Relaxed surfaces of C2N2S (Cmce)

Miller indices refer to the conventional cell with roughly a = 8.7 Å, b = 6.9 Å, c = 13.9 Å. A slab's termination, or an adsorbate's site, needn't be the most stable one. Unless it was free, the lattice is the bulk crystal's, which may come from another functional.

A (001) slab (8 C, 8 N and 4 S atoms), relaxed in r2SCAN+rVV10:
20
Lattice="5.6566 0 0 -1.3334 5.4972 0 0 0 22.8791" pbc="T T F"
N 4.231 1.908 6.821
C 3.981 3.037 6.827
N 0.857 4.561 6.821
C 2.013 4.584 6.827
S 3.705 4.711 6.832
N 3.466 0.933 9.828
N 0.09 3.589 9.828
S 0.62 0.789 9.912
C 2.311 0.912 9.864
C 0.342 2.461 9.864
S 2.782 3.537 12.967
C 4.473 3.661 13.015
C 2.504 5.209 13.015
N 3.585 0.84 13.051
N -0.029 3.682 13.051
S 1.543 1.962 16.048
C 1.819 0.289 16.052
C -0.148 1.836 16.052
N 4.352 1.813 16.058
N 0.736 4.657 16.058
